Relaxed structures from a DFT study of the Ga vacancy at the threading edge (a-type) dislocation in GaN (P63mc)

They can include metastable forms and reference structures, such as a clean host or a free molecule. Learned potentials proposed many of the starting structures, and made any amorphous part.

The defect in the dipole's cell (Ga339N340, charge +1), relaxed in r2SCAN:
679
Lattice="27.1054 0 -0.0001 1.511 27.6512 -0.0001 0 0 10.3674" pbc="T T T"
Ga 21.077 9.757 -0.001
Ga 24.17 9.844 0.001
Ga 19.518 12.517 0.001
Ga 22.582 12.55 0.006
Ga 25.585 12.773 -0.001
Ga 21.036 15.232 0.005
Ga 24.01 15.478 0
Ga 26.967 15.781 0.003
Ga 25.297 18.5 0.005
Ga 1.247 18.691 0
Ga 21.055 23.709 0.007
Ga 24.54 23.917 0
Ga 22.399 18.081 0.055
N 21.627 19.919 0.114
N 19.526 6.998 1.949
N 16.322 7.064 1.949
N 13.121 7.207 1.95
N 2.097 7.362 1.948
N 9.895 7.409 1.948
N 5.213 7.797 1.946
N 6.783 7.806 1.946
N 17.976 9.799 1.942
N 21.08 9.763 1.943
N 14.907 9.949 1.942
N 24.174 9.851 1.944
N 11.879 10.145 1.94
N 27.212 10.058 1.941
N 3.035 10.382 1.92
N 8.945 10.419 1.919
N 5.989 10.653 1.895
N 19.524 12.531 1.935
N 22.575 12.562 1.939
N 16.506 12.697 1.937
N 25.579 12.777 1.94
N 13.513 12.917 1.94
N 1.431 13.076 1.936
N 10.536 13.139 1.933
N 4.436 13.3 1.926
N 7.527 13.318 1.925
N 21.033 15.243 1.925
N 18.059 15.41 1.927
N 24.019 15.462 1.937
N 15.098 15.686 1.939
N 26.961 15.793 1.946
N 12.097 15.883 1.938
N 2.878 15.997 1.938
N 9.062 16.034 1.935
N 5.967 16.072 1.936
N 19.628 18.059 1.875
N 16.737 18.441 1.941
N 13.713 18.621 1.939
N 1.267 18.701 1.943
N 4.374 18.801 1.943
N 7.513 18.819 1.942
N 10.638 18.755 1.94
N 18.746 21.124 1.894
N 23.429 21.174 1.933
N 15.548 21.295 1.933
N 26.552 21.34 1.943
N 12.35 21.437 1.945
N 2.664 21.478 1.95
N 5.898 21.543 1.949
N 9.13 21.527 1.948
N 19.527 1.527 1.959
N 16.199 1.579 1.96
N 22.865 1.572 1.961
N 12.829 1.731 1.959
N 26.256 1.719 1.96
N 2.566 1.902 1.963
N 9.432 1.912 1.962
N 6.002 2.076 1.969
N 17.884 4.27 1.954
N 21.17 4.258 1.955
N 24.481 4.33 1.956
N 14.589 4.362 1.955
N 0.738 4.491 1.959
N 11.248 4.525 1.958
N 4.174 4.703 1.968
N 7.824 4.719 1.967
N 22.739 7.022 1.95
N 25.962 7.141 1.951
N 22.483 18.012 1.963
N 25.33 18.504 1.952
N 21.045 23.638 1.984
N 17.556 23.853 1.966
N 24.548 23.891 1.967
N 14.165 24.046 1.955
N 27.95 24.073 1.959
N 4.199 24.213 1.957
N 10.827 24.196 1.955
N 7.516 24.256 1.956
N 19.362 26.456 1.966
N 22.721 26.462 1.967
N 15.962 26.616 1.96
N 26.142 26.629 1.963
N 2.445 26.804 1.96
N 12.571 26.798 1.958
N 5.837 26.956 1.962
N 9.191 26.954 1.961
Ga 22.264 19.814 2.389
Ga 17.858 0.673 2.587
Ga 21.202 0.676 2.588
Ga 14.483 0.813 2.586
Ga 24.592 0.819 2.589
Ga 0.894 0.992 2.59
Ga 11.094 0.991 2.587
Ga 4.314 1.161 2.586
Ga 7.688 1.161 2.585
Ga 16.22 3.431 2.586
Ga 19.526 3.377 2.587
Ga 22.839 3.42 2.587
Ga 12.885 3.576 2.586
Ga 26.194 3.559 2.588
Ga 2.49 3.744 2.592
Ga 9.503 3.759 2.59
Ga 6 3.958 2.592
Ga 17.909 6.113 2.588
Ga 21.14 6.099 2.588
Ga 14.684 6.207 2.586
Ga 24.382 6.171 2.588
Ga 0.537 6.328 2.587
Ga 11.449 6.369 2.585
Ga 3.823 6.529 2.587
Ga 8.175 6.548 2.587
Ga 19.521 8.832 2.591
Ga 16.398 8.902 2.59
Ga 22.656 8.856 2.593
Ga 25.765 8.975 2.593
Ga 13.321 9.05 2.59
Ga 1.703 9.188 2.593
Ga 10.291 9.243 2.59
Ga 4.611 9.555 2.584
Ga 7.378 9.57 2.583
Ga 17.973 11.623 2.592
Ga 21.061 11.584 2.594
Ga 24.14 11.676 2.596
Ga 14.942 11.789 2.589
Ga 27.154 11.898 2.592
Ga 11.945 11.995 2.586
Ga 3.005 12.203 2.588
Ga 8.972 12.241 2.586
Ga 5.986 12.409 2.586
Ga 19.508 14.33 2.594
Ga 22.589 14.364 2.597
Ga 16.496 14.52 2.588
Ga 25.585 14.6 2.598
Ga 13.527 14.763 2.586
Ga 1.432 14.906 2.592
Ga 10.532 14.97 2.586
Ga 4.442 15.104 2.59
Ga 7.506 15.123 2.588
Ga 21.049 16.992 2.623
Ga 18.058 17.202 2.578
Ga 24.046 17.249 2.641
Ga 15.145 17.527 2.587
Ga 26.925 17.63 2.595
Ga 12.129 17.719 2.585
Ga 2.849 17.819 2.591
Ga 5.948 17.893 2.588
Ga 9.058 17.857 2.586
Ga 19.686 19.738 2.641
Ga 16.999 20.268 2.588
Ga 25.076 20.326 2.617
Ga 13.89 20.451 2.581
Ga 28.204 20.524 2.59
Ga 4.299 20.628 2.586
Ga 7.509 20.648 2.585
Ga 10.711 20.585 2.583
Ga 19.217 22.928 2.593
Ga 22.91 22.94 2.609
Ga 15.791 23.123 2.581
Ga 26.313 23.158 2.587
Ga 2.559 23.307 2.586
Ga 12.452 23.271 2.582
Ga 5.867 23.377 2.585
Ga 9.155 23.363 2.584
Ga 21.046 25.558 2.587
Ga 17.622 25.706 2.586
Ga 24.476 25.728 2.591
Ga 14.222 25.885 2.585
Ga 27.888 25.906 2.59
Ga 10.849 26.04 2.585
Ga 4.171 26.053 2.587
Ga 7.513 26.1 2.585
N 21.773 19.875 4.336
N 16.221 3.446 4.547
N 19.524 3.393 4.548
N 22.836 3.44 4.548
N 12.893 3.589 4.548
N 26.185 3.579 4.549
N 17.913 6.119 4.541
N 21.133 6.108 4.541
N 14.709 6.208 4.539
N 24.356 6.178 4.541
N 0.454 6.32 4.537
N 11.534 6.356 4.536
N 3.564 6.488 4.517
N 8.437 6.505 4.517
N 19.517 8.832 4.535
N 16.4 8.895 4.534
N 22.649 8.856 4.536
N 13.339 9.036 4.532
N 25.746 8.967 4.534
N 1.661 9.171 4.529
N 10.332 9.22 4.527
N 4.537 9.542 4.497
N 7.453 9.556 4.497
N 17.965 11.616 4.53
N 21.058 11.582 4.533
N 24.144 11.669 4.533
N 14.937 11.776 4.53
N 27.151 11.891 4.534
N 11.943 11.977 4.53
N 2.998 12.2 4.52
N 8.978 12.236 4.519
N 5.986 12.376 4.507
N 19.498 14.327 4.522
N 22.591 14.359 4.527
N 16.495 14.516 4.526
N 25.57 14.611 4.54
N 13.524 14.747 4.531
N 1.428 14.9 4.532
N 10.527 14.961 4.528
N 4.444 15.09 4.525
N 7.498 15.108 4.524
N 21.037 16.995 4.523
N 18.095 17.226 4.504
N 15.171 17.517 4.53
N 26.889 17.623 4.539
N 12.139 17.71 4.533
N 2.835 17.814 4.536
N 5.943 17.89 4.533
N 9.057 17.851 4.533
N 20.219 19.816 4.475
N 17.21 20.25 4.55
N 13.955 20.449 4.545
N 4.281 20.635 4.544
N 10.729 20.587 4.542
N 7.509 20.654 4.542
N 15.817 23.116 4.55
N 12.463 23.282 4.547
N 5.865 23.393 4.547
N 9.158 23.377 4.546
N 17.853 0.694 4.553
N 21.203 0.7 4.554
N 14.483 0.833 4.551
N 24.59 0.846 4.553
N 0.892 1.02 4.554
N 11.096 1.012 4.552
N 4.319 1.193 4.558
N 7.684 1.191 4.557
N 2.477 3.759 4.556
N 9.517 3.769 4.555
N 6.001 4.017 4.568
N 23.956 17.302 4.563
N 24.88 20.311 4.563
N 28.143 20.526 4.551
N 19.245 22.916 4.564
N 22.844 22.955 4.564
N 26.283 23.166 4.554
N 2.548 23.324 4.55
N 21.041 25.587 4.56
N 17.626 25.72 4.556
N 24.467 25.749 4.558
N 14.227 25.902 4.551
N 27.882 25.931 4.554
N 4.173 26.08 4.553
N 7.513 26.122 4.551
N 10.847 26.063 4.551
Ga 4.885 7.716 5.081
Ga 7.111 7.728 5.081
Ga 16.195 1.607 5.177
Ga 19.528 1.553 5.179
Ga 22.87 1.603 5.179
Ga 26.255 1.748 5.18
Ga 12.828 1.755 5.177
Ga 2.562 1.927 5.179
Ga 9.434 1.934 5.177
Ga 6.001 2.111 5.175
Ga 17.885 4.285 5.177
Ga 21.169 4.275 5.177
Ga 24.475 4.35 5.176
Ga 14.594 4.376 5.174
Ga 0.719 4.505 5.174
Ga 11.266 4.535 5.171
Ga 4.126 4.731 5.18
Ga 7.87 4.745 5.179
Ga 19.525 7.001 5.178
Ga 22.727 7.027 5.178
Ga 16.333 7.064 5.176
Ga 25.918 7.143 5.176
Ga 13.166 7.202 5.173
Ga 1.949 7.354 5.176
Ga 10.043 7.395 5.173
Ga 17.972 9.789 5.182
Ga 21.077 9.756 5.184
Ga 24.17 9.843 5.185
Ga 14.908 9.934 5.179
Ga 11.894 10.127 5.178
Ga 27.195 10.051 5.183
Ga 3.012 10.381 5.175
Ga 8.968 10.415 5.173
Ga 5.989 10.577 5.162
Ga 19.517 12.516 5.186
Ga 22.582 12.548 5.189
Ga 16.494 12.677 5.181
Ga 25.583 12.774 5.189
Ga 13.501 12.893 5.178
Ga 1.439 13.066 5.182
Ga 10.526 13.125 5.178
Ga 4.448 13.271 5.179
Ga 7.512 13.289 5.177
Ga 21.039 15.219 5.19
Ga 18.053 15.394 5.183
Ga 24.002 15.475 5.212
Ga 15.084 15.659 5.18
Ga 26.966 15.78 5.188
Ga 12.084 15.864 5.18
Ga 2.885 15.981 5.185
Ga 9.047 16.016 5.18
Ga 5.964 16.059 5.181
Ga 19.64 18.037 5.225
Ga 22.387 18.151 5.218
Ga 16.751 18.409 5.183
Ga 25.304 18.495 5.209
Ga 13.719 18.604 5.181
Ga 1.247 18.69 5.19
Ga 10.635 18.745 5.18
Ga 4.365 18.797 5.183
Ga 7.507 18.814 5.181
Ga 18.929 21.115 5.238
Ga 23.137 21.132 5.249
Ga 15.625 21.283 5.185
Ga 26.458 21.335 5.203
Ga 12.369 21.44 5.179
Ga 2.634 21.484 5.185
Ga 9.13 21.534 5.179
Ga 5.889 21.551 5.18
Ga 21.059 23.722 5.191
Ga 17.561 23.881 5.184
Ga 24.537 23.909 5.197
Ga 14.167 24.064 5.179
Ga 27.94 24.093 5.184
Ga 4.195 24.233 5.18
Ga 10.823 24.215 5.178
Ga 7.513 24.273 5.178
Ga 19.359 26.496 5.18
Ga 22.731 26.503 5.182
Ga 15.959 26.646 5.18
Ga 26.142 26.66 5.184
Ga 2.445 26.833 5.181
Ga 12.567 26.824 5.178
Ga 5.84 26.982 5.178
Ga 9.185 26.979 5.177
N 19.526 1.529 7.143
N 16.198 1.58 7.143
N 22.866 1.574 7.144
N 12.832 1.726 7.143
N 26.256 1.72 7.144
N 2.566 1.901 7.147
N 9.433 1.909 7.146
N 17.884 4.271 7.138
N 21.171 4.259 7.139
N 24.481 4.332 7.14
N 14.588 4.362 7.139
N 0.738 4.492 7.143
N 11.248 4.524 7.142
N 19.526 6.999 7.133
N 22.739 7.025 7.134
N 16.322 7.064 7.133
N 25.962 7.145 7.135
N 13.121 7.207 7.134
N 2.095 7.367 7.133
N 9.895 7.408 7.131
N 5.212 7.798 7.13
N 6.782 7.807 7.13
N 17.975 9.8 7.126
N 21.079 9.766 7.127
N 24.173 9.857 7.128
N 14.907 9.951 7.126
N 11.879 10.145 7.124
N 27.206 10.071 7.126
N 3.033 10.386 7.104
N 8.944 10.42 7.103
N 5.988 10.654 7.079
N 19.52 12.532 7.119
N 22.573 12.569 7.123
N 16.506 12.701 7.122
N 25.561 12.812 7.129
N 13.512 12.918 7.123
N 1.425 13.084 7.12
N 10.535 13.139 7.117
N 4.432 13.301 7.11
N 7.525 13.319 7.109
N 21.026 15.228 7.104
N 18.06 15.427 7.115
N 23.96 15.548 7.142
N 15.096 15.688 7.124
N 26.944 15.807 7.128
N 12.097 15.884 7.122
N 2.868 15.999 7.123
N 9.06 16.034 7.119
N 5.963 16.073 7.12
N 19.613 18.109 7.122
N 22.268 18.307 7.134
N 16.739 18.435 7.116
N 25.274 18.523 7.136
N 13.718 18.619 7.122
N 1.232 18.696 7.13
N 4.36 18.799 7.128
N 7.509 18.818 7.126
N 10.639 18.754 7.124
N 23.143 21.122 7.148
N 15.652 21.259 7.137
N 26.457 21.316 7.149
N 12.38 21.428 7.133
N 2.632 21.468 7.138
N 5.89 21.539 7.135
N 9.136 21.524 7.133
N 17.586 23.818 7.149
N 14.182 24.029 7.141
N 27.938 24.063 7.144
N 4.193 24.207 7.142
N 10.833 24.19 7.14
N 7.516 24.252 7.14
N 19.361 26.46 7.15
N 15.971 26.604 7.145
N 26.139 26.628 7.147
N 2.442 26.8 7.145
N 12.576 26.791 7.143
N 5.836 26.953 7.146
N 9.193 26.951 7.145
N 6.002 2.075 7.153
N 4.173 4.704 7.151
N 7.824 4.718 7.151
N 19.041 21.01 7.174
N 21.042 23.675 7.162
N 24.535 23.888 7.156
N 22.721 26.469 7.151
Ga 21.037 16.995 7.749
Ga 20.537 19.722 7.711
Ga 24.834 20.337 7.746
Ga 17.856 0.674 7.77
Ga 21.202 0.678 7.771
Ga 14.486 0.806 7.77
Ga 24.591 0.818 7.773
Ga 0.893 0.99 7.773
Ga 11.096 0.986 7.771
Ga 4.314 1.159 7.77
Ga 7.689 1.159 7.769
Ga 16.219 3.431 7.77
Ga 19.525 3.378 7.771
Ga 22.84 3.421 7.771
Ga 12.886 3.573 7.769
Ga 26.194 3.559 7.772
Ga 2.49 3.744 7.776
Ga 9.504 3.757 7.774
Ga 6 3.957 7.775
Ga 17.909 6.114 7.771
Ga 21.141 6.1 7.772
Ga 14.684 6.207 7.77
Ga 24.383 6.173 7.772
Ga 0.536 6.33 7.771
Ga 11.449 6.368 7.768
Ga 3.822 6.53 7.771
Ga 8.175 6.548 7.771
Ga 19.521 8.834 7.775
Ga 16.397 8.902 7.774
Ga 22.656 8.859 7.776
Ga 25.763 8.98 7.777
Ga 13.321 9.051 7.773
Ga 1.699 9.195 7.776
Ga 10.29 9.243 7.774
Ga 4.609 9.557 7.768
Ga 7.377 9.571 7.767
Ga 17.972 11.624 7.776
Ga 21.06 11.588 7.777
Ga 24.137 11.685 7.779
Ga 14.942 11.792 7.772
Ga 27.14 11.918 7.774
Ga 11.944 11.996 7.77
Ga 2.999 12.207 7.772
Ga 8.971 12.242 7.769
Ga 5.984 12.411 7.769
Ga 19.498 14.333 7.778
Ga 22.581 14.374 7.785
Ga 16.5 14.53 7.77
Ga 25.543 14.655 7.778
Ga 13.528 14.765 7.769
Ga 1.414 14.916 7.774
Ga 10.531 14.971 7.769
Ga 4.434 15.106 7.773
Ga 7.503 15.124 7.771
Ga 18.077 17.239 7.772
Ga 23.862 17.412 7.77
Ga 15.157 17.533 7.769
Ga 26.863 17.644 7.781
Ga 12.133 17.721 7.768
Ga 2.826 17.823 7.773
Ga 5.94 17.895 7.771
Ga 9.057 17.858 7.77
Ga 17.202 20.227 7.752
Ga 13.946 20.444 7.759
Ga 28.142 20.52 7.767
Ga 4.282 20.627 7.769
Ga 7.508 20.647 7.768
Ga 10.726 20.583 7.765
Ga 19.274 22.887 7.773
Ga 22.861 22.898 7.761
Ga 15.819 23.098 7.765
Ga 26.286 23.145 7.769
Ga 2.549 23.301 7.769
Ga 12.463 23.265 7.766
Ga 5.865 23.374 7.769
Ga 9.157 23.361 7.768
Ga 21.046 25.565 7.773
Ga 17.634 25.685 7.767
Ga 24.47 25.722 7.772
Ga 14.23 25.874 7.768
Ga 27.882 25.899 7.772
Ga 4.169 26.05 7.77
Ga 10.852 26.036 7.768
Ga 7.513 26.098 7.769
N 17.853 0.693 9.738
N 21.203 0.7 9.739
N 14.483 0.834 9.734
N 24.59 0.848 9.736
N 0.892 1.021 9.737
N 11.096 1.013 9.735
N 4.319 1.194 9.741
N 7.684 1.191 9.74
N 16.221 3.446 9.731
N 19.524 3.393 9.732
N 22.836 3.44 9.732
N 12.893 3.589 9.731
N 26.185 3.579 9.733
N 2.477 3.759 9.74
N 9.517 3.769 9.739
N 17.913 6.12 9.724
N 21.133 6.108 9.725
N 14.709 6.208 9.723
N 24.356 6.178 9.724
N 0.454 6.321 9.721
N 11.534 6.356 9.719
N 3.564 6.488 9.7
N 8.437 6.505 9.7
N 19.518 8.833 9.719
N 16.401 8.896 9.717
N 22.649 8.856 9.719
N 13.339 9.036 9.715
N 25.746 8.968 9.717
N 1.662 9.171 9.711
N 10.332 9.22 9.711
N 4.537 9.542 9.68
N 7.453 9.556 9.68
N 17.966 11.617 9.714
N 21.059 11.583 9.716
N 24.142 11.671 9.717
N 14.937 11.776 9.714
N 27.151 11.891 9.715
N 11.943 11.977 9.714
N 2.997 12.2 9.704
N 8.978 12.236 9.702
N 5.986 12.375 9.691
N 19.5 14.33 9.708
N 22.587 14.362 9.715
N 16.495 14.516 9.709
N 25.575 14.612 9.715
N 13.523 14.747 9.715
N 1.428 14.901 9.715
N 10.527 14.961 9.711
N 4.444 15.09 9.708
N 7.498 15.108 9.707
N 21.041 17.001 9.675
N 18.084 17.226 9.7
N 23.952 17.313 9.701
N 15.169 17.518 9.717
N 26.884 17.625 9.725
N 12.137 17.71 9.717
N 2.835 17.813 9.718
N 5.942 17.889 9.716
N 9.056 17.851 9.716
N 20.363 19.873 9.716
N 17.191 20.243 9.717
N 24.886 20.318 9.724
N 13.948 20.448 9.721
N 28.148 20.525 9.728
N 4.282 20.635 9.726
N 10.727 20.587 9.723
N 7.508 20.653 9.724
N 19.243 22.926 9.748
N 22.846 22.963 9.745
N 15.818 23.12 9.734
N 26.285 23.172 9.739
N 2.549 23.325 9.734
N 12.463 23.283 9.731
N 5.865 23.393 9.731
N 9.158 23.377 9.73
N 17.626 25.721 9.736
N 24.467 25.754 9.741
N 14.227 25.903 9.733
N 27.883 25.933 9.736
N 4.173 26.081 9.736
N 7.513 26.122 9.734
N 10.847 26.063 9.734
N 6.001 4.018 9.752
N 21.042 25.581 9.751
Ga 4.885 7.716 10.264
Ga 7.112 7.728 10.264
Ga 5.99 10.577 10.345
Ga 19.643 18.081 10.307
Ga 18.893 21.097 10.3
Ga 23.196 21.152 10.338
Ga 15.615 21.282 10.337
Ga 16.195 1.607 10.361
Ga 19.528 1.553 10.362
Ga 22.869 1.603 10.363
Ga 26.255 1.749 10.363
Ga 12.828 1.756 10.36
Ga 2.562 1.927 10.362
Ga 9.434 1.935 10.36
Ga 6.001 2.111 10.358
Ga 17.885 4.285 10.36
Ga 21.169 4.275 10.361
Ga 24.475 4.35 10.36
Ga 14.594 4.376 10.358
Ga 0.719 4.505 10.357
Ga 11.266 4.535 10.355
Ga 4.126 4.731 10.363
Ga 7.87 4.745 10.362
Ga 19.525 7.002 10.362
Ga 22.727 7.027 10.362
Ga 16.333 7.064 10.36
Ga 25.918 7.143 10.36
Ga 13.166 7.202 10.357
Ga 1.949 7.354 10.358
Ga 10.043 7.395 10.357
Ga 17.972 9.789 10.365
Ga 14.908 9.934 10.362
Ga 11.894 10.127 10.361
Ga 27.196 10.051 10.365
Ga 3.012 10.381 10.358
Ga 8.968 10.415 10.357
Ga 16.494 12.678 10.363
Ga 13.501 12.893 10.361
Ga 1.439 13.067 10.364
Ga 10.526 13.124 10.361
Ga 4.448 13.271 10.361
Ga 7.512 13.289 10.36
Ga 18.053 15.395 10.361
Ga 15.083 15.659 10.361
Ga 12.084 15.864 10.362
Ga 2.885 15.981 10.366
Ga 9.047 16.016 10.363
Ga 5.964 16.059 10.363
Ga 16.745 18.416 10.362
Ga 13.716 18.605 10.361
Ga 10.633 18.746 10.363
Ga 4.365 18.797 10.365
Ga 7.506 18.814 10.363
Ga 26.468 21.333 10.35
Ga 12.366 21.441 10.356
Ga 2.637 21.485 10.361
Ga 9.129 21.534 10.36
Ga 5.889 21.551 10.362
Ga 17.561 23.884 10.364
Ga 14.166 24.066 10.36
Ga 27.942 24.096 10.365
Ga 4.196 24.234 10.363
Ga 10.823 24.216 10.36
Ga 7.513 24.274 10.362
Ga 19.359 26.493 10.362
Ga 22.729 26.501 10.364
Ga 15.959 26.647 10.361
Ga 26.143 26.662 10.366
Ga 2.445 26.834 10.364
Ga 12.567 26.825 10.361
Ga 5.84 26.983 10.361
Ga 9.184 26.98 10.36
